Relaxed structures: Fd-3m Lu2Sn2O7(110) on I-42d CuGaS2(110)

1 cell of Lu2Sn2O7(110) on 2 of CuGaS2(110), with [1-10] along [1-10]; the film is strained by +3.6% and +2.2% in the plane and −1.9% along its normal. The learned potential PET-MAD placed the film on the substrate, for up to three pairs of terminations. DFT then relaxed up to 6 Å on each side of the interface, with the rest of the substrate held and the rest of the film rigid, and the same atoms of each slab alone.

The interface (24 Cu, 24 Ga, 20 Lu, 70 O, 48 S and 20 Sn atoms), relaxed in r2SCAN+rVV10:
206
Lattice="4.3727 6.0972 0 -8.5019 6.0972 0 0 0 53.76" pbc="T T F"
S -3.189 2.337 6.504
S -5.254 8.434 6.504
S -7.486 5.406 6.829
S -1.048 5.406 6.829
Ga -5.573 6.471 7.349
Ga 0.864 6.471 7.349
Cu -1.369 3.237 7.358
Cu -3.434 9.334 7.358
Cu -6.149 8.968 8.526
Cu 0.289 8.968 8.526
S 0.088 2.283 8.736
S -4.242 5.25 8.704
S 2.195 5.25 8.704
Ga -2.126 6.092 8.701
Ga 4.312 6.092 8.701
S -1.976 8.38 8.736
S -3.174 2.287 10.57
Ga -1.013 3.061 10.58
S -7.455 5.346 10.588
S -1.018 5.346 10.588
Cu -5.294 6.093 10.566
Cu 1.143 6.093 10.566
S -5.239 8.384 10.57
Ga -3.078 9.158 10.58
Cu 0 0 12.456
S 0.029 2.285 12.458
Ga -4.251 3.049 12.456
Ga 2.186 3.049 12.456
S -4.22 5.337 12.454
S 2.218 5.337 12.454
Cu -2.065 6.097 12.456
S -2.035 8.382 12.458
S -3.187 2.288 14.334
Cu -1.032 3.049 14.332
S -1.003 5.334 14.33
Ga -5.283 6.097 14.332
Ga 1.154 6.097 14.332
S -5.252 8.385 14.334
Cu -3.097 9.146 14.332
S -3.067 11.431 14.33
Ga 0 0 16.208
S 0.031 2.288 16.206
Cu -4.251 3.049 16.208
Cu 2.186 3.049 16.208
S -4.221 5.334 16.21
S 2.216 5.334 16.21
Ga -2.065 6.097 16.208
S -2.033 8.385 16.206
Ga -1.032 3.049 18.084
S -7.438 5.337 18.085
S -1.001 5.337 18.085
Cu -5.283 6.097 18.084
Cu 1.154 6.097 18.084
S -5.254 8.382 18.082
S 1.183 8.382 18.082
Ga -3.097 9.146 18.084
Cu 0 0 19.959
S 0.029 2.285 19.961
Ga -4.251 3.049 19.959
Ga 2.186 3.049 19.959
S -4.22 5.337 19.958
S 2.218 5.337 19.958
Cu -2.065 6.097 19.959
S -2.035 8.382 19.961
S -3.187 2.288 21.837
Cu -1.032 3.049 21.835
S -1.003 5.334 21.833
Ga -5.283 6.097 21.835
Ga 1.154 6.097 21.835
S -5.252 8.385 21.837
Cu -3.097 9.146 21.835
S -3.067 11.431 21.833
S -1.995 8.364 23.638
Ga -0.05 0.05 23.657
S -0.014 2.313 23.729
Cu 2.121 3.104 23.667
S -4.175 5.277 23.677
Ga -2.007 6.067 23.744
S 2.186 5.382 23.763
Cu 0.193 9.067 23.822
Cu -5.401 6.189 25.34
Ga -3.252 9.22 25.338
S -3.132 11.478 25.529
S -0.788 5.261 25.561
S -5.364 8.428 25.58
Ga -0.961 2.968 25.734
S 1.231 8.303 25.756
Cu 1.404 5.98 25.984
Cu -2.243 6.245 26.841
S -4.24 5.409 27.137
S -2.117 8.433 27.102
Cu 4 6.106 27.162
Ga -4.361 3.143 27.453
S 0.005 2.194 27.631
Ga -6.338 9.077 27.598
S 2.198 5.173 27.994
O -5.487 8.21 29.157
O -0.228 9.219 29.245
Sn -4.771 6.237 29.34
O -6.712 5.45 29.545
Lu -2.44 9.161 29.648
O -2.947 7.049 29.72
O -4.178 10.111 30.799
Sn -5.915 9.05 31.03
O 0.858 1.886 31.128
O -4.455 5.299 31.058
Sn -7.951 5.983 31.071
O 0.5 6.806 31.054
Lu -3.818 2.999 31.261
O -1.866 4.008 31.318
Lu -1.605 6.176 31.269
O -1.596 8.515 31.419
O 1.567 4.062 32.331
O 3.508 6.52 32.403
O -4.988 8.116 32.543
Lu -0.619 3.102 32.729
O -6.94 5.376 32.726
Sn 1.507 6.104 32.667
Sn -4.897 6.04 32.867
O -2.904 6.566 33.11
O 1.525 8.117 33.148
Lu -2.568 9.124 33.106
O -0.393 5.486 33.195
O -4.74 4.032 33.252
O 2.322 5.529 34.541
O 0.443 2.194 34.607
Lu -8.279 6.032 34.609
O -5.609 6.683 34.628
Sn -3.789 2.987 34.671
O -1.97 3.965 34.711
Sn -1.664 6.01 34.664
O -1.341 8.113 34.675
Lu -5.921 8.99 34.722
O -3.857 9.857 34.728
O -4.749 3.957 36.18
O -0.431 5.46 36.178
O -2.885 6.587 36.181
O 1.434 8.09 36.18
Lu -0.628 2.974 36.41
Sn -4.878 6.024 36.41
Sn 1.56 6.024 36.412
Lu -2.694 9.07 36.409
O 1.69 3.959 36.642
O -6.869 5.458 36.643
O 3.553 6.587 36.64
O -5.002 8.091 36.641
O 0.759 1.988 38.186
Lu -3.85 2.977 38.185
O -1.708 3.755 38.186
O -4.125 5.459 38.187
Sn -8.097 6.023 38.187
Lu -1.661 6.022 38.187
O 0.804 6.588 38.186
O -1.611 8.295 38.187
Sn -5.91 9.071 38.187
O -4.08 10.061 38.19
O 1.688 3.957 39.732
O -6.869 5.46 39.73
O 3.552 6.587 39.733
O -5.003 8.09 39.732
Lu -0.629 2.973 39.961
Sn -4.877 6.024 39.964
Sn 1.559 6.024 39.962
Lu -2.693 9.071 39.962
O -4.748 3.959 40.194
O -0.432 5.458 40.195
O -2.885 6.587 40.192
O 1.435 8.091 40.193
Sn -3.808 2.974 41.725
O -2.004 3.963 41.692
Sn -1.647 5.988 41.721
O -5.703 6.615 41.728
O -1.31 8.081 41.696
O -3.816 9.876 41.682
O 0.434 2.211 41.803
O 2.285 5.507 41.849
Lu -8.173 6.048 41.756
Lu -5.96 9.131 41.751
O -4.798 3.978 43.189
O -2.914 6.605 43.186
O -0.427 5.455 43.252
O 1.463 8.09 43.256
Lu -2.605 9.005 43.287
Sn -4.911 6.047 43.459
Lu -0.658 2.999 43.717
O -6.928 5.414 43.736
O -4.955 8.161 43.735
Sn 1.47 6.088 43.771
O 1.647 4.032 44.032
O 3.475 6.581 44.031
Lu -3.902 3.026 45.236
O -1.896 3.886 45.179
O -4.13 5.489 45.18
Lu -1.723 6.063 45.239
O -1.802 8.437 45.153
O 0.821 1.938 45.329
Sn -7.969 6.025 45.358
O 0.463 6.809 45.408
Sn -5.868 8.95 45.358
O -4.309 10.233 45.745
O -6.77 5.519 46.891
O -5.012 7.977 46.894
Lu -2.659 9.062 46.892
Sn -4.701 5.901 47.019
O -4.837 3.829 47.197
O -2.781 6.692 47.197

The strained slab of Fd-3m Lu2Sn2O7(110) alone (20 Lu, 70 O and 20 Sn atoms), relaxed in r2SCAN+rVV10:
110
Lattice="4.3727 6.0972 0 -8.5019 6.0972 0 0 0 32" pbc="T T F"
O -4.865 3.795 7.08
O -2.78 6.703 7.079
Sn -4.714 5.888 7.212
O -6.774 5.496 7.363
O -5.003 7.966 7.363
Lu -2.682 9.045 7.369
O -4.276 10.19 8.504
O 0.392 6.844 8.833
O 0.828 1.912 8.928
Sn -7.985 6.007 8.88
Sn -5.877 8.948 8.88
Lu -3.937 3.026 9.01
O -4.15 5.485 9.045
Lu -1.754 6.071 9.012
O -1.935 3.896 9.079
O -1.826 8.432 9.091
O 1.589 4.046 10.13
O 3.43 6.6 10.14
Sn 1.443 6.09 10.439
Lu -0.671 2.991 10.485
O -6.962 5.401 10.508
O -4.975 8.173 10.507
Sn -4.934 6.045 10.757
O -0.453 5.442 10.949
O 1.453 8.094 10.946
Lu -2.627 9.006 10.929
O -4.825 3.972 11.012
O -2.937 6.605 11.016
O 2.292 5.482 12.341
O 0.426 2.202 12.41
Sn -3.824 2.97 12.471
O -2.014 3.952 12.526
Lu -8.177 6.036 12.481
Sn -1.665 5.981 12.476
O -5.739 6.622 12.475
O -1.345 8.088 12.502
Lu -5.963 9.11 12.49
O -3.833 9.87 12.54
O -4.764 3.948 13.994
O -0.446 5.452 13.992
O -2.9 6.578 13.995
O 1.419 8.082 13.993
Lu -0.643 2.966 14.224
Sn -4.893 6.015 14.223
Sn 1.545 6.016 14.226
Lu -2.709 9.062 14.223
O 1.675 3.951 14.456
O -6.884 5.45 14.456
O 3.538 6.579 14.454
O -5.017 8.083 14.455
O 0.744 1.98 16
Lu -3.865 2.969 15.998
O -1.723 3.746 15.999
O -4.14 5.451 16.001
Sn -8.112 6.015 16
Lu -1.675 6.013 16
O 0.789 6.58 16
O -1.625 8.287 16.001
Sn -5.925 9.063 16
O -4.095 10.053 16.003
O 1.673 3.948 17.546
O -6.883 5.452 17.544
O 3.537 6.578 17.547
O -5.018 8.082 17.545
Lu -0.644 2.965 17.775
Sn -4.892 6.016 17.778
Sn 1.544 6.015 17.775
Lu -2.707 9.063 17.776
O -4.763 3.951 18.008
O -0.447 5.45 18.008
O -2.9 6.579 18.006
O 1.42 8.083 18.007
Sn -3.823 2.966 19.539
O -2.019 3.955 19.505
Sn -1.662 5.98 19.534
O -5.718 6.607 19.542
O -1.324 8.072 19.509
O -3.83 9.867 19.495
O 0.419 2.203 19.617
Lu -8.188 6.04 19.57
Lu -5.975 9.123 19.564
O 2.27 5.499 19.663
O -4.812 3.969 21.002
O -2.928 6.597 21
O -0.442 5.446 21.065
O 1.448 8.082 21.07
Lu -2.619 8.996 21.1
Sn -4.926 6.039 21.273
Lu -0.673 2.991 21.53
O -6.943 5.406 21.55
O -4.97 8.153 21.549
Sn 1.456 6.079 21.584
O 1.632 4.024 21.846
O 3.46 6.572 21.844
Lu -3.916 3.017 23.05
O -1.911 3.878 22.993
O -4.145 5.481 22.993
O -1.817 8.428 22.967
O 0.806 1.929 23.143
Lu -1.738 6.054 23.052
Sn -7.984 6.017 23.172
O 0.448 6.8 23.222
Sn -5.883 8.942 23.172
O -4.324 10.225 23.558
O -6.785 5.51 24.704
O -5.027 7.968 24.707
Lu -2.674 9.054 24.705
Sn -4.716 5.893 24.833
O -4.852 3.82 25.011
O -2.796 6.684 25.01
